Relaxed structures from a DFT study of Ru on Al's site in AlN (P63mc)

They can include metastable forms and reference structures, such as a clean host or a free molecule. Learned potentials proposed many of the starting structures, and made any amorphous part.

A periodic cell (Al79N80Ru, net moment 1 μB), relaxed in HSE06:
160
Lattice="-12.4285 0 0 6.2142 -5.3817 9.9579 -1.5536 13.4542 0" pbc="T T T"
Al -12.428 1.801 0.006
Al -9.317 1.796 0.003
Al -3.109 1.798 0.003
Al -10.873 4.483 0.005
Al -7.766 4.489 0.015
Al -4.663 4.482 0.005
Al -1.555 4.484 0.002
Al -12.427 7.166 0.008
Al -9.316 7.174 0.016
Al -6.219 7.175 0.016
Al -3.11 7.165 0.008
Al -10.876 9.866 0.002
Al -4.66 9.866 0.001
Al -9.32 12.559 0.002
Al -6.214 12.56 0
N -10.88 -0.899 1.88
N -7.768 -0.896 1.9
N -4.659 -0.896 1.898
N -1.549 -0.897 1.88
N -9.32 1.79 1.9
N -6.214 1.789 1.898
N -3.107 1.795 1.902
N 0 1.797 1.903
N -10.877 4.483 1.902
N -7.767 4.489 1.926
N -4.659 4.482 1.903
N -1.554 4.484 1.903
N -9.312 7.172 1.927
N -6.222 7.172 1.927
N -3.107 7.172 1.905
N 0 7.172 1.905
N -10.876 9.867 1.898
N -7.767 9.872 1.895
N -4.659 9.867 1.898
N -1.554 9.864 1.887
Al -10.878 0.892 2.481
Al -7.768 0.897 2.492
Al -4.658 0.896 2.489
Al -1.552 0.894 2.482
Al -9.329 3.58 2.488
Al -6.207 3.579 2.488
Al -3.106 3.587 2.494
Al -0.001 3.588 2.495
Al -10.878 6.275 2.492
Al -7.767 6.274 2.532
Al -4.657 6.274 2.492
Al -1.553 6.276 2.493
Al -9.32 8.981 2.485
Al -6.214 8.981 2.485
Al -3.105 8.97 2.484
Al -0.002 8.971 2.484
Al -10.88 11.664 2.481
Al -7.767 11.665 2.488
Al -4.655 11.664 2.48
Al -1.554 11.658 2.478
N -9.326 -1.786 4.383
N -6.213 -1.784 4.388
N -3.102 -1.787 4.382
N -0.002 -1.795 4.381
N -7.768 0.899 4.392
N -4.654 0.894 4.387
N -1.553 0.897 4.385
N 1.546 0.891 4.382
N -9.338 3.572 4.379
N -6.199 3.572 4.38
N -3.106 3.588 4.395
N -0.002 3.589 4.395
N -4.654 6.276 4.387
N -1.553 6.277 4.391
N 1.548 6.276 4.387
N -9.32 8.99 4.377
N -6.214 8.991 4.376
N -3.108 8.971 4.387
N 0 8.971 4.388
N -7.766 6.267 4.499
Al -7.77 -0.895 4.978
Al -4.654 -0.897 4.978
Al -1.551 -0.894 4.977
Al 1.547 -0.899 4.977
Al -9.332 1.78 4.981
Al -6.207 1.781 4.983
Al -3.105 1.793 4.979
Al -0.001 1.792 4.977
Al -7.769 4.414 4.971
Al -4.662 4.483 4.982
Al -1.554 4.485 4.983
Al 1.553 4.483 4.982
Al -9.354 7.207 4.971
Al -6.179 7.21 4.972
Al -3.102 7.177 4.978
Al -0.003 7.178 4.978
Al -7.767 9.878 4.977
Al -4.656 9.878 4.978
Al -1.554 9.868 4.977
Al 1.551 9.878 4.977
N -7.773 4.242 6.845
N -6.212 -3.565 6.876
N -3.09 -3.559 6.878
N -0.001 -3.586 6.878
N 3.096 -3.562 6.876
N -7.771 -0.898 6.878
N -4.649 -0.901 6.881
N -1.547 -0.887 6.88
N 1.541 -0.902 6.879
N 3.082 1.749 6.88
N -6.193 1.751 6.882
N -3.103 1.795 6.883
N -0.003 1.796 6.881
N -4.667 4.484 6.886
N -1.554 4.486 6.885
N 1.557 4.484 6.885
N -3.095 7.179 6.876
N -0.009 7.18 6.877
N -6.1 7.291 6.851
N 3.003 7.282 6.851
Ru -7.762 6.221 7.247
Al -6.212 -1.779 7.468
Al -3.094 -1.781 7.475
Al -0.005 -1.797 7.472
Al 3.099 -1.781 7.469
Al -7.77 0.891 7.468
Al -4.644 0.882 7.477
Al -1.551 0.901 7.475
Al 1.535 0.88 7.476
Al -6.187 3.527 7.488
Al 3.075 3.527 7.488
Al -3.106 3.587 7.473
Al -0.003 3.587 7.473
Al -4.637 6.284 7.479
Al -1.552 6.282 7.47
Al 1.534 6.281 7.479
Al -6.205 9.026 7.484
Al -3.107 8.974 7.466
Al 0.002 8.976 7.465
Al 3.103 9.022 7.483
N -7.767 6.263 9.342
N -4.66 -4.469 9.375
N -1.554 -4.485 9.367
N 1.555 -4.482 9.367
N 4.661 -4.47 9.374
N -6.213 -1.787 9.37
N -3.101 -1.789 9.379
N -0.004 -1.794 9.377
N 3.105 -1.789 9.371
N -4.652 0.895 9.38
N -1.553 0.898 9.378
N 1.544 0.893 9.38
N 4.66 0.895 9.371
N -6.206 3.572 9.377
N -3.106 3.585 9.376
N -0.001 3.585 9.375
N 3.097 3.572 9.377
N -4.655 6.277 9.369
N -1.553 6.281 9.369
N 1.55 6.277 9.369
Al 4.66 4.476 9.934
Al -6.221 7.176 9.926
Al 3.115 7.176 9.926
Al -0.001 -3.591 9.956
Al -1.554 4.488 9.957

A periodic cell (Al79N80Ru, charge +2, net moment 1 μB), relaxed in HSE06:
160
Lattice="-12.4285 0 0 6.2142 -5.3817 9.9579 -1.5536 13.4542 0" pbc="T T T"
Al -12.492 1.846 0.019
Al -9.245 1.844 0.031
Al -6.197 1.802 0.002
Al -3.121 1.805 0
Al -10.871 4.493 0.003
Al -7.758 4.497 0.006
Al -4.661 4.488 0.007
Al -1.56 4.495 0.001
Al -12.425 7.158 0
Al -9.316 7.169 0.004
Al -6.214 7.175 0.01
Al -3.115 7.162 0.006
Al -10.868 9.807 0.023
Al -1.559 9.773 0.031
Al -7.763 9.86 0.006
Al -4.669 9.857 0.007
Al -9.268 12.583 0.024
Al -6.22 12.558 -0.001
Al -3.186 12.59 0.021
N -10.873 -0.898 1.816
N -7.765 -0.893 1.9
N -4.66 -0.896 1.896
N -1.557 -0.895 1.893
N -9.316 1.795 1.903
N -6.213 1.792 1.899
N -3.104 1.792 1.896
N -0.002 1.796 1.891
N -10.874 4.483 1.9
N -7.767 4.485 1.908
N -4.659 4.485 1.908
N -1.552 4.484 1.898
N -9.319 7.174 1.907
N -6.214 7.176 1.916
N -3.108 7.174 1.907
N 0 7.176 1.899
N -10.875 9.863 1.899
N -7.767 9.867 1.908
N -4.661 9.867 1.907
N -1.552 9.862 1.903
Al -10.879 0.938 2.491
Al -7.757 0.902 2.505
Al -4.659 0.899 2.492
Al -1.561 0.904 2.501
Al -9.321 3.6 2.499
Al -6.211 3.587 2.492
Al -3.105 3.588 2.491
Al -0.001 3.601 2.497
Al -10.876 6.277 2.49
Al -7.767 6.278 2.498
Al -4.66 6.276 2.497
Al -1.552 6.276 2.491
Al -9.314 8.963 2.495
Al -6.214 8.968 2.497
Al -3.115 8.961 2.498
Al 0.002 8.958 2.504
Al -10.843 11.642 2.485
Al -1.59 11.644 2.492
Al -7.759 11.659 2.496
Al -4.672 11.658 2.496
N -9.331 -1.787 4.369
N -6.216 -1.788 4.391
N -3.103 -1.789 4.39
N 0.009 -1.787 4.371
N -7.768 0.898 4.393
N -4.658 0.897 4.39
N -1.551 0.897 4.388
N 1.552 0.887 4.37
N -9.325 3.584 4.393
N -6.214 3.584 4.392
N -3.104 3.585 4.39
N 0.001 3.584 4.389
N -7.769 6.278 4.414
N -4.661 6.28 4.411
N -1.551 6.276 4.39
N 1.55 6.277 4.39
N -9.326 8.974 4.392
N -6.214 8.972 4.413
N -3.103 8.974 4.393
N 0 8.97 4.393
Al -7.77 -0.893 4.978
Al -4.659 -0.892 4.98
Al -1.55 -0.891 4.981
Al 1.554 -0.895 4.99
Al -9.322 1.79 4.98
Al -6.211 1.79 4.981
Al -3.106 1.793 4.981
Al -0.001 1.794 4.982
Al -7.769 4.47 4.969
Al -4.657 4.472 4.969
Al -1.552 4.482 4.979
Al 1.55 4.483 4.98
Al -9.335 7.179 4.967
Al -6.214 7.175 4.965
Al -3.095 7.178 4.97
Al -0.001 7.173 4.978
Al -7.777 9.876 4.969
Al -4.65 9.876 4.97
Al -1.548 9.869 4.979
Al 1.548 9.871 4.977
N -6.222 -3.581 6.878
N -3.098 -3.581 6.88
N 0.002 -3.581 6.877
N 3.105 -3.581 6.876
N -7.773 -0.897 6.876
N -4.658 -0.898 6.88
N -1.547 -0.896 6.878
N 1.554 -0.896 6.879
N -6.214 1.789 6.882
N -3.104 1.791 6.881
N 0.004 1.792 6.878
N 3.103 1.789 6.877
N -7.77 4.473 6.881
N -4.66 4.475 6.877
N -1.552 4.483 6.88
N 1.553 4.483 6.881
N -9.332 7.18 6.879
N -6.219 7.178 6.932
N -3.1 7.181 6.877
N -0.001 7.178 6.879
Al -7.798 6.261 7.37
Al -4.634 6.263 7.393
Al -6.214 9.005 7.374
Al -6.217 -1.778 7.458
Al -3.1 -1.78 7.463
Al 0.003 -1.79 7.474
Al 3.105 -1.789 7.471
Al -7.771 0.897 7.465
Al -4.657 0.897 7.467
Al -1.549 0.898 7.469
Al 1.551 0.896 7.475
Al -6.212 3.575 7.461
Al -3.099 3.579 7.463
Al -0.001 3.583 7.469
Al 3.096 3.576 7.463
Al -1.547 6.274 7.46
Al 1.541 6.273 7.459
Al -3.095 8.975 7.46
Al 0 8.972 7.462
Al 3.096 8.978 7.454
N -4.645 6.274 9.343
N -1.546 -4.484 9.367
N 1.557 -4.488 9.365
N 4.663 -4.484 9.362
N -4.638 -4.446 9.359
N -6.211 -1.786 9.361
N -3.103 -1.787 9.367
N 0.001 -1.792 9.373
N 3.108 -1.791 9.37
N -4.656 0.898 9.369
N -1.551 0.901 9.371
N 1.55 0.896 9.374
N 4.659 0.901 9.368
N -6.211 3.585 9.368
N -3.105 3.591 9.368
N -0.001 3.586 9.373
N 3.101 3.583 9.369
N -7.795 6.242 9.364
N -1.558 6.273 9.365
N 1.549 6.271 9.364
Ru -6.261 7.197 9.809

A periodic cell (Al79N80Ru, charge -2, net moment 3 μB), relaxed in HSE06:
160
Lattice="-12.4285 0 0 6.2142 -5.3817 9.9579 -1.5536 13.4542 0" pbc="T T T"
Al -12.427 1.799 0.009
Al -9.323 1.794 0.007
Al -10.875 4.497 0.011
Al -7.771 4.489 0.004
Al -4.659 4.492 0.004
Al -1.552 4.499 0.015
Al -12.428 7.169 0.001
Al -9.329 7.179 0
Al -6.215 7.178 0.003
Al -3.1 7.179 0
Al -10.871 9.869 0.003
Al -7.779 9.854 0.017
Al -4.65 9.855 0.017
Al -1.557 9.869 0.004
Al -9.335 12.547 0.017
Al -3.093 12.549 0.019
Al -12.429 12.552 0.001
N 0 6.955 1.809
N -10.692 9.975 1.813
N -1.735 9.976 1.814
N -10.875 -0.884 1.899
N -7.758 -0.87 1.911
N -4.662 -0.901 1.888
N -1.561 -0.866 1.913
N -9.318 1.793 1.906
N -6.208 1.8 1.883
N -3.119 1.793 1.884
N 0.003 1.803 1.907
N -10.851 4.461 1.906
N -7.766 4.483 1.903
N -4.664 4.489 1.902
N -1.574 4.461 1.909
N -9.314 7.168 1.897
N -6.215 7.167 1.903
N -3.114 7.169 1.897
N -7.745 9.85 1.91
N -4.683 9.852 1.911
Al -10.876 0.895 2.489
Al -7.758 0.903 2.48
Al -4.663 0.889 2.47
Al -1.56 0.91 2.48
Al -9.317 3.582 2.491
Al -6.212 3.587 2.476
Al -3.115 3.58 2.48
Al 0.002 3.603 2.486
Al -10.887 6.285 2.492
Al -7.773 6.28 2.489
Al -4.655 6.282 2.489
Al -1.541 6.285 2.492
Al -9.339 8.975 2.493
Al -6.214 8.964 2.496
Al -3.089 8.976 2.493
Al -10.876 11.647 2.493
Al -7.774 11.649 2.474
Al -1.553 11.649 2.494
Al -4.654 11.653 2.475
Ru 0.001 8.963 2.742
N -9.314 -1.781 4.405
N -6.212 -1.796 4.385
N -3.109 -1.793 4.387
N -0.008 -1.781 4.407
N -7.762 0.904 4.384
N -4.663 0.895 4.376
N -1.557 0.906 4.386
N 1.552 0.895 4.392
N -9.317 3.582 4.391
N -6.214 3.589 4.379
N -3.114 3.582 4.383
N 0.001 3.586 4.391
N -7.77 6.279 4.391
N -4.659 6.281 4.39
N -1.56 6.264 4.402
N 1.56 6.263 4.402
N -9.309 8.97 4.405
N -6.215 8.967 4.397
N -3.12 8.97 4.405
N 0 8.967 4.905
Al -7.763 -0.894 4.972
Al -4.662 -0.901 4.967
Al -1.557 -0.891 4.975
Al 1.554 -0.907 4.984
Al -9.32 1.788 4.971
Al -6.211 1.797 4.969
Al -3.111 1.793 4.968
Al 0 1.794 4.975
Al -7.767 4.485 4.973
Al -4.661 4.487 4.97
Al -1.557 4.48 4.976
Al 1.556 4.481 4.98
Al -9.332 7.18 4.983
Al -6.215 7.177 4.975
Al -3.097 7.181 4.982
Al 0 7.153 5.015
Al -7.766 9.865 4.981
Al -4.663 9.866 4.98
Al -1.569 9.875 5.014
Al 1.569 9.875 5.014
N -6.204 -3.585 6.886
N -3.118 -3.586 6.884
N -0.06 -3.553 6.938
N 3.167 -3.553 6.938
N -7.757 -0.888 6.873
N -4.662 -0.899 6.868
N -1.563 -0.883 6.881
N 1.554 -0.895 6.89
N -6.21 1.797 6.863
N -3.109 1.791 6.861
N -0.001 1.792 6.877
N 3.107 1.788 6.864
N -7.767 4.483 6.867
N -4.661 4.485 6.865
N -1.559 4.469 6.875
N 1.558 4.47 6.878
N 0 7.101 6.94
N -9.323 7.175 6.884
N -6.214 7.178 6.868
N -3.105 7.175 6.884
Al 0 8.966 7.325
Al -6.214 -1.791 7.471
Al -3.11 -1.792 7.469
Al -0.011 -1.781 7.484
Al 3.12 -1.78 7.485
Al -7.765 0.9 7.458
Al -4.659 0.895 7.456
Al -1.559 0.904 7.468
Al 1.555 0.898 7.468
Al -6.213 3.589 7.467
Al -3.111 3.581 7.459
Al 0 3.588 7.472
Al 3.11 3.579 7.461
Al -7.767 6.28 7.461
Al -4.662 6.281 7.46
Al -1.562 6.259 7.49
Al 1.562 6.26 7.491
Al -6.215 8.969 7.473
Al -3.121 8.969 7.487
Al 3.121 8.97 7.489
N 1.553 -4.489 9.32
N -4.648 0.892 9.337
N 4.649 0.895 9.339
N -6.214 3.587 9.35
N -3.101 3.575 9.34
N 3.101 3.576 9.342
N -7.761 6.29 9.342
N -4.668 6.29 9.342
N -4.662 -4.48 9.373
N -1.565 -4.491 9.384
N 4.672 -4.489 9.385
N -6.214 -1.787 9.373
N -3.107 -1.793 9.369
N -0.002 -1.78 9.383
N 3.108 -1.78 9.382
N -1.553 0.899 9.367
N 1.551 0.901 9.367
N -0.001 3.587 9.369
N -1.569 6.266 9.388
N 1.569 6.267 9.389
Al 0.01 -3.596 9.924
Al 3.097 -3.594 9.926
Al 0 7.178 9.931

A periodic cell (Al79N80Ru, charge -1, net moment 2 μB), relaxed in HSE06:
160
Lattice="-12.4285 0 0 6.2142 -5.3817 9.9579 -1.5536 13.4542 0" pbc="T T T"
Al -12.449 1.83 0.008
Al -9.302 1.828 0.008
Al -7.75 4.497 0.006
Al -4.664 4.482 0.003
Al -1.568 4.499 0.002
Al -9.309 7.151 0.007
Al -6.21 7.179 0.002
Al -3.123 7.158 0.006
Al -10.855 9.828 0.009
Al -1.574 9.83 0.007
Al -7.769 9.867 -0.001
Al -9.293 12.555 0.009
Al -6.214 12.564 0.007
Al -3.136 12.557 0.008
N -10.874 -0.897 1.917
N -7.754 -0.894 1.908
N -4.66 -0.892 1.909
N -1.566 -0.892 1.908
N -9.308 1.806 1.907
N -6.211 1.795 1.9
N -3.11 1.797 1.901
N -0.012 1.807 1.908
N -10.875 4.482 1.899
N -7.759 4.491 1.911
N -4.661 4.486 1.907
N -1.56 4.488 1.904
N -9.313 7.162 1.911
N -6.212 7.175 1.906
N -3.115 7.166 1.911
N -0.001 7.168 1.901
N -10.871 9.847 1.907
N -1.557 9.848 1.906
N -7.763 9.863 1.907
N -4.664 9.865 1.906
Al -10.875 0.889 2.449
Al -10.883 11.662 2.449
Al -1.545 11.663 2.449
Al -7.768 0.896 2.489
Al -4.66 0.898 2.493
Al -1.553 0.897 2.489
Al -9.32 3.591 2.49
Al -6.213 3.584 2.492
Al -3.107 3.587 2.492
Al -0.002 3.592 2.492
Al -10.875 6.274 2.488
Al -7.758 6.28 2.509
Al -4.667 6.278 2.507
Al -1.555 6.278 2.493
Al -9.319 8.964 2.488
Al -6.213 8.965 2.5
Al -3.109 8.966 2.489
Al 0 8.967 2.488
Al -7.766 11.66 2.491
Al -4.662 11.662 2.491
N -9.319 -1.797 4.374
N -6.211 -1.794 4.39
N -3.11 -1.793 4.39
N -0.003 -1.797 4.373
N -7.766 0.898 4.39
N -4.66 0.897 4.394
N -1.555 0.899 4.391
N 1.553 0.901 4.374
N -9.323 3.592 4.389
N -6.213 3.582 4.387
N -3.105 3.586 4.39
N -0.001 3.594 4.395
N -7.757 6.282 4.415
N -4.67 6.28 4.415
N -1.554 6.276 4.39
N 1.552 6.277 4.386
N -9.321 8.967 4.384
N -6.214 8.959 4.41
N -3.108 8.968 4.385
N -0.001 8.966 4.389
Al -7.773 -0.9 4.969
Al -4.66 -0.9 4.983
Al -1.549 -0.899 4.969
Al 1.553 -0.897 4.952
Al -9.326 1.792 4.969
Al -6.215 1.79 4.983
Al -3.106 1.792 4.982
Al 0.004 1.793 4.97
Al -7.767 4.476 4.98
Al -4.661 4.475 4.982
Al -1.555 4.485 4.986
Al 1.554 4.486 4.984
Al -9.326 7.178 4.978
Al -6.214 7.176 5.04
Al -3.103 7.178 4.98
Al 0 7.175 4.98
Al -7.774 9.868 4.977
Al -4.655 9.869 4.978
Al -1.553 9.87 4.969
Al 1.553 9.869 4.969
N -6.23 -3.578 6.862
N -3.091 -3.578 6.863
N 0.003 -3.586 6.873
N 3.105 -3.585 6.873
N -7.774 -0.895 6.871
N -4.66 -0.902 6.884
N -1.547 -0.895 6.871
N 1.552 -0.897 6.864
N -6.214 1.785 6.882
N -3.104 1.786 6.88
N 0.002 1.796 6.875
N 3.103 1.789 6.871
N -7.768 4.462 6.866
N -4.659 4.462 6.867
N -1.556 4.484 6.886
N 1.555 4.486 6.885
N -9.336 7.183 6.864
N -3.092 7.182 6.865
N 0 7.176 6.875
N -6.214 7.176 6.995
Al -6.223 -1.791 7.474
Al -3.098 -1.791 7.476
Al 0.003 -1.794 7.461
Al 3.104 -1.793 7.46
Al -7.773 0.896 7.466
Al -4.659 0.892 7.474
Al -1.548 0.895 7.467
Al 1.552 0.893 7.462
Al -6.214 3.584 7.473
Al -3.106 3.578 7.482
Al 0.001 3.588 7.474
Al 3.105 3.579 7.478
Al -7.816 6.249 7.49
Al -4.613 6.248 7.491
Al -1.55 6.282 7.481
Al 1.55 6.283 7.48
Al -6.214 9.028 7.489
Al -3.106 8.969 7.468
Al 0 8.97 7.464
Al 3.106 8.97 7.467
N -4.662 -4.199 9.322
N -4.427 6.134 9.324
N 4.426 6.136 9.322
N -1.543 -4.478 9.367
N 1.554 -4.479 9.367
N 4.649 -4.476 9.367
N -6.245 -1.751 9.369
N -3.076 -1.75 9.372
N 0.005 -1.794 9.367
N 3.1 -1.789 9.366
N -4.658 0.892 9.373
N -1.536 0.896 9.368
N 1.545 0.884 9.366
N 4.649 0.902 9.368
N -3.083 3.539 9.377
N 3.08 3.543 9.374
N -6.215 3.57 9.369
N 0.002 3.585 9.372
N -1.518 6.28 9.375
N 1.518 6.283 9.374
Ru -6.213 7.185 9.742
Al 0.003 -3.586 9.955
Al 3.104 -3.583 9.955
Al -4.661 -0.906 9.952
Al -6.216 1.784 9.956
Al 1.555 4.489 9.956

A periodic cell (Al79N80Ru, charge +1), relaxed in HSE06:
160
Lattice="-12.4285 0 0 6.2142 -5.3817 9.9579 -1.5536 13.4542 0" pbc="T T T"
Al -12.47 1.834 0.019
Al -9.281 1.833 0.019
Al -6.207 1.8 0
Al -3.116 1.801 -0.001
Al -10.875 4.491 0
Al -7.761 4.494 0.004
Al -4.662 4.486 0.004
Al -1.561 4.494 0
Al -9.315 7.166 0.002
Al -6.214 7.175 0.005
Al -3.115 7.167 0.003
Al -10.862 9.812 0.02
Al -1.567 9.812 0.019
Al -7.762 9.861 0.003
Al -4.667 9.862 0.003
Al -9.271 12.574 0.02
Al -6.215 12.559 0
Al -3.159 12.575 0.02
N -10.875 -0.897 1.863
N -7.763 -0.895 1.902
N -4.661 -0.896 1.898
N -1.558 -0.894 1.901
N -9.317 1.798 1.901
N -6.214 1.793 1.898
N -3.107 1.794 1.898
N -0.005 1.798 1.901
N -10.876 4.484 1.898
N -7.767 4.487 1.905
N -4.661 4.486 1.906
N -1.554 4.485 1.898
N -9.319 7.173 1.905
N -6.214 7.175 1.91
N -3.11 7.174 1.905
N 0 7.176 1.898
N -10.874 9.861 1.902
N -7.766 9.866 1.905
N -4.662 9.866 1.905
N -1.555 9.861 1.901
Al -10.876 0.911 2.48
Al -7.763 0.901 2.498
Al -4.66 0.898 2.491
Al -1.558 0.901 2.497
Al -9.322 3.595 2.493
Al -6.213 3.587 2.489
Al -3.106 3.588 2.489
Al -0.001 3.596 2.494
Al -10.876 6.278 2.488
Al -7.765 6.279 2.498
Al -4.663 6.278 2.497
Al -1.553 6.278 2.489
Al -9.317 8.966 2.493
Al -6.214 8.967 2.497
Al -3.112 8.966 2.493
Al 0 8.964 2.497
Al -10.864 11.654 2.48
Al -7.762 11.66 2.494
Al -4.666 11.66 2.494
Al -1.565 11.654 2.48
N -9.327 -1.79 4.376
N -6.215 -1.79 4.39
N -3.106 -1.79 4.39
N 0.005 -1.79 4.376
N -7.769 0.898 4.391
N -4.66 0.898 4.389
N -1.553 0.898 4.39
N 1.552 0.892 4.375
N -9.325 3.586 4.389
N -6.215 3.584 4.388
N -3.105 3.586 4.388
N 0 3.587 4.39
N -7.766 6.28 4.41
N -4.664 6.28 4.41
N -1.552 6.277 4.388
N 1.551 6.278 4.387
N -9.325 8.973 4.389
N -6.215 8.967 4.409
N -3.105 8.973 4.389
N -0.001 8.97 4.391
Al -7.771 -0.894 4.976
Al -4.66 -0.894 4.979
Al -1.55 -0.894 4.976
Al 1.553 -0.895 4.981
Al -9.324 1.791 4.976
Al -6.214 1.791 4.98
Al -3.107 1.793 4.979
Al 0.001 1.794 4.977
Al -7.769 4.474 4.971
Al -4.659 4.474 4.97
Al -1.553 4.483 4.978
Al 1.551 4.485 4.979
Al -9.331 7.179 4.97
Al -6.214 7.176 4.987
Al -3.098 7.179 4.97
Al -0.001 7.175 4.976
Al -7.776 9.873 4.972
Al -4.653 9.873 4.972
Al -1.551 9.87 4.976
Al 1.55 9.87 4.976
N -6.224 -3.58 6.872
N -3.098 -3.58 6.873
N 0.001 -3.584 6.877
N 3.105 -3.584 6.876
N -7.773 -0.895 6.875
N -4.66 -0.897 6.88
N -1.548 -0.896 6.875
N 1.553 -0.897 6.877
N -6.215 1.791 6.881
N -3.105 1.79 6.879
N 0.002 1.793 6.876
N 3.103 1.79 6.875
N -7.77 4.472 6.873
N -4.659 4.472 6.872
N -1.553 4.484 6.88
N 1.553 4.485 6.88
N -9.332 7.181 6.872
N -6.214 7.176 6.948
N -3.096 7.181 6.872
N 0 7.178 6.877
Al -7.802 6.259 7.416
Al -4.627 6.259 7.417
Al -6.215 9.009 7.418
Al -6.219 -1.783 7.461
Al -3.102 -1.783 7.463
Al 0.001 -1.791 7.469
Al 3.104 -1.791 7.468
Al -7.772 0.897 7.465
Al -4.659 0.897 7.467
Al -1.549 0.897 7.466
Al 1.551 0.896 7.47
Al -6.215 3.581 7.463
Al -3.1 3.579 7.464
Al 0 3.585 7.468
Al 3.099 3.579 7.463
Al -1.546 6.276 7.462
Al 1.546 6.277 7.462
Al -3.101 8.974 7.462
Al 0 8.972 7.463
Al 3.1 8.974 7.461
N -4.662 -4.399 9.342
N -7.842 6.237 9.34
N -4.589 6.237 9.342
N -1.554 -4.484 9.367
N 1.553 -4.486 9.365
N 4.66 -4.483 9.367
N -6.218 -1.781 9.363
N -3.103 -1.782 9.365
N 0 -1.793 9.371
N 3.105 -1.791 9.369
N -4.659 0.9 9.369
N -1.549 0.898 9.368
N 1.55 0.895 9.371
N 4.657 0.902 9.367
N -6.215 3.589 9.368
N -3.099 3.58 9.368
N 0 3.585 9.37
N 3.098 3.58 9.367
N -1.547 6.274 9.365
N 1.546 6.274 9.365
Ru -6.215 7.176 9.786
Al -6.215 1.785 9.956

A periodic cell (Al79N80Ru, charge +1), relaxed in HSE06:
160
Lattice="-12.4285 0 0 6.2142 -5.3817 9.9579 -1.5536 13.4542 0" pbc="T T T"
Al -12.429 1.799 0.009
Al -9.315 1.796 0.006
Al -6.214 1.793 0.001
Al -3.113 1.798 0.007
Al -10.876 4.482 0
Al -7.767 4.486 0.01
Al -4.66 4.483 0.001
Al -1.554 4.483 0.001
Al -12.429 7.167 0.004
Al -9.32 7.173 0.009
Al -6.216 7.174 0.009
Al -3.107 7.168 0.005
Al -10.872 9.864 0.008
Al -7.768 9.868 0
Al -4.664 9.864 0.008
Al -9.315 12.56 0.007
Al -6.22 12.561 0.007
N -10.88 -0.9 1.887
N -7.768 -0.898 1.903
N -4.659 -0.898 1.903
N -1.548 -0.9 1.887
N -9.322 1.789 1.902
N -6.213 1.789 1.901
N -3.106 1.791 1.903
N 0 1.793 1.902
N -10.878 4.482 1.9
N -7.768 4.486 1.922
N -4.657 4.482 1.901
N -1.553 4.483 1.901
N -9.318 7.174 1.92
N -6.216 7.174 1.921
N -3.104 7.177 1.901
N -0.002 7.176 1.901
N -10.877 9.868 1.901
N -7.767 9.87 1.899
N -4.658 9.867 1.901
N -1.553 9.872 1.887
Al -10.878 0.894 2.488
Al -7.767 0.896 2.491
Al -4.659 0.895 2.492
Al -1.553 0.895 2.489
Al -9.33 3.581 2.483
Al -6.205 3.58 2.482
Al -3.104 3.585 2.491
Al -0.003 3.586 2.492
Al -10.883 6.273 2.482
Al -7.768 6.278 2.499
Al -4.652 6.273 2.482
Al -1.553 6.275 2.489
Al -9.322 8.979 2.483
Al -6.213 8.979 2.483
Al -3.105 8.971 2.487
Al -0.002 8.971 2.486
Al -10.878 11.663 2.487
Al -7.767 11.663 2.492
Al -4.658 11.663 2.488
Al -1.554 11.661 2.492
N -9.325 -1.789 4.387
N -6.214 -1.791 4.392
N -3.103 -1.79 4.387
N -0.001 -1.794 4.388
N -7.768 0.898 4.392
N -4.657 0.894 4.391
N -1.553 0.895 4.389
N 1.55 0.893 4.388
N -9.331 3.58 4.385
N -6.204 3.58 4.385
N -3.105 3.585 4.393
N -0.002 3.585 4.393
N -4.65 6.273 4.384
N -1.553 6.276 4.389
N 1.543 6.273 4.383
N -9.323 8.982 4.383
N -6.212 8.982 4.384
N -3.105 8.97 4.387
N -0.002 8.971 4.387
N -7.768 6.279 4.46
Al -7.768 4.444 4.929
Al -9.355 7.195 4.928
Al -6.18 7.195 4.929
Al -7.769 -0.897 4.977
Al -4.657 -0.898 4.979
Al -1.552 -0.895 4.982
Al 1.55 -0.897 4.981
Al -9.327 1.783 4.975
Al -6.209 1.783 4.976
Al -3.104 1.79 4.98
Al -0.002 1.79 4.979
Al -4.654 4.48 4.975
Al -1.553 4.482 4.979
Al 1.547 4.48 4.975
Al -3.099 7.177 4.972
Al -0.008 7.178 4.972
Al -7.768 9.873 4.975
Al -4.653 9.876 4.973
Al -1.554 9.869 4.98
Al 1.546 9.876 4.972
N -6.214 -3.59 6.88
N -3.098 -3.58 6.876
N 0 -3.586 6.88
N 3.099 -3.58 6.874
N -7.769 -0.9 6.878
N -4.657 -0.902 6.881
N -1.55 -0.895 6.883
N 1.549 -0.898 6.881
N -6.21 1.781 6.878
N -3.105 1.791 6.883
N 0 1.792 6.882
N 3.103 1.781 6.878
N -7.767 4.399 6.853
N -4.66 4.483 6.882
N -1.553 4.486 6.883
N 1.553 4.484 6.882
N -9.394 7.218 6.853
N -6.141 7.217 6.853
N -3.1 7.18 6.874
N -0.007 7.18 6.874
Ru -7.768 6.279 7.297
Al -6.214 -1.785 7.468
Al -3.099 -1.786 7.473
Al -0.002 -1.794 7.474
Al 3.102 -1.786 7.469
Al -7.768 0.889 7.469
Al -4.653 0.888 7.472
Al -1.552 0.896 7.475
Al 1.546 0.889 7.473
Al -6.174 3.548 7.489
Al 3.067 3.548 7.489
Al -3.099 3.58 7.472
Al -0.008 3.58 7.472
Al -4.609 6.262 7.49
Al -1.553 6.278 7.47
Al 1.502 6.263 7.49
Al -6.201 9.024 7.489
Al -3.102 8.974 7.47
Al -0.004 8.975 7.47
Al 3.094 9.024 7.489
N -7.768 6.279 9.332
N -4.66 -4.479 9.371
N -1.554 -4.486 9.369
N 1.554 -4.485 9.369
N 4.659 -4.479 9.371
N -6.215 -1.795 9.367
N -3.104 -1.793 9.375
N -0.002 -1.794 9.376
N 3.107 -1.794 9.368
N -4.658 0.896 9.374
N -1.553 0.897 9.379
N 1.551 0.897 9.375
N 4.66 0.896 9.368
N -6.21 3.583 9.371
N -3.107 3.586 9.374
N 0 3.586 9.374
N 3.103 3.584 9.371
N -4.655 6.277 9.371
N -1.553 6.28 9.368
N 1.548 6.277 9.371
Al 4.661 4.471 9.949
Al -6.203 7.183 9.949
Al 3.096 7.183 9.95
